Relaxed structures from a DFT study of the reaction Ru(cymene)(chd)* → Ru(cyclo[C(C(CH3)2)CHCHC(CH3)CHCH])(chd)* + H* on Ru(0001) precovered with 5.0 H per nm²

They can include metastable forms and reference structures, such as a clean host or a free molecule. Learned potentials proposed many of the starting structures, and made any amorphous part.

A slab (H8Ru100), relaxed in rev-vdW-DF2 with the first 50 atoms held:
108
Lattice="13.5531 0 0 -6.7765 11.7373 0 0 0 27.5" pbc="T T F"
Ru 0 1.565 6
Ru 2.711 1.565 6
Ru 5.421 1.565 6
Ru 8.132 1.565 6
Ru 10.842 1.565 6
Ru -1.355 3.912 6
Ru 1.355 3.912 6
Ru 4.066 3.912 6
Ru 6.777 3.912 6
Ru 9.487 3.912 6
Ru -2.711 6.26 6
Ru 0 6.26 6
Ru 2.711 6.26 6
Ru 5.421 6.26 6
Ru 8.132 6.26 6
Ru -4.066 8.607 6
Ru -1.355 8.607 6
Ru 1.355 8.607 6
Ru 4.066 8.607 6
Ru 6.776 8.607 6
Ru -5.421 10.955 6
Ru -2.711 10.955 6
Ru 0 10.955 6
Ru 2.711 10.955 6
Ru 5.421 10.955 6
Ru 1.355 0.782 8.138
Ru 4.066 0.782 8.138
Ru 6.777 0.782 8.138
Ru 9.487 0.782 8.138
Ru 12.198 0.782 8.138
Ru 0 3.13 8.138
Ru 2.711 3.13 8.138
Ru 5.421 3.13 8.138
Ru 8.132 3.13 8.138
Ru 10.843 3.13 8.138
Ru -1.355 5.477 8.138
Ru 1.355 5.477 8.138
Ru 4.066 5.477 8.138
Ru 6.777 5.477 8.138
Ru 9.487 5.477 8.138
Ru -2.711 7.825 8.138
Ru 0 7.825 8.138
Ru 2.711 7.825 8.138
Ru 5.421 7.825 8.138
Ru 8.132 7.825 8.138
Ru -4.066 10.172 8.138
Ru -1.355 10.172 8.138
Ru 1.355 10.172 8.138
Ru 4.066 10.172 8.138
Ru 6.777 10.172 8.138
Ru 0.007 1.567 10.263
Ru 2.71 1.565 10.275
Ru 5.417 1.57 10.265
Ru 8.13 1.563 10.271
Ru 10.847 1.569 10.274
Ru -1.352 3.908 10.254
Ru 1.355 3.912 10.274
Ru 4.067 3.907 10.265
Ru 6.774 3.916 10.271
Ru 9.491 3.91 10.276
Ru -2.704 6.262 10.267
Ru -0.001 6.254 10.271
Ru 2.709 6.26 10.277
Ru 5.416 6.263 10.265
Ru 8.131 6.261 10.267
Ru -4.069 8.608 10.262
Ru -1.356 8.605 10.28
Ru 1.352 8.609 10.259
Ru 4.064 8.603 10.265
Ru 6.783 8.608 10.263
Ru -5.419 10.955 10.269
Ru -2.715 10.956 10.268
Ru 0 10.957 10.281
Ru 2.715 10.954 10.269
Ru 5.42 10.956 10.273
Ru 1.357 0.775 12.331
Ru 4.068 0.783 12.331
Ru 12.234 0.777 12.348
Ru 0.005 3.128 12.329
Ru 2.709 3.131 12.333
Ru 5.416 3.121 12.332
Ru 1.36 5.463 12.336
Ru 4.068 5.462 12.348
Ru 6.771 5.47 12.345
Ru 9.493 5.496 12.347
Ru -2.743 7.826 12.35
Ru 2.712 7.827 12.348
Ru -4.052 10.178 12.331
Ru 4.074 10.163 12.349
Ru 6.742 0.803 12.353
Ru 9.491 0.783 12.403
Ru 8.122 3.141 12.373
Ru 10.869 3.152 12.353
Ru -1.364 5.455 12.35
Ru 0.011 7.813 12.375
Ru 5.424 7.827 12.373
Ru 8.149 7.82 12.357
Ru -1.381 10.186 12.355
Ru 1.349 10.16 12.375
Ru 6.785 10.184 12.358
H 8.128 0.006 13.414
H 9.494 2.349 13.418
H 8.108 4.705 13.43
H -1.354 7.015 13.41
H 4.067 7.035 13.431
H 6.798 8.61 13.428
H 0.022 9.368 13.43
H 4.087 11.729 13.42
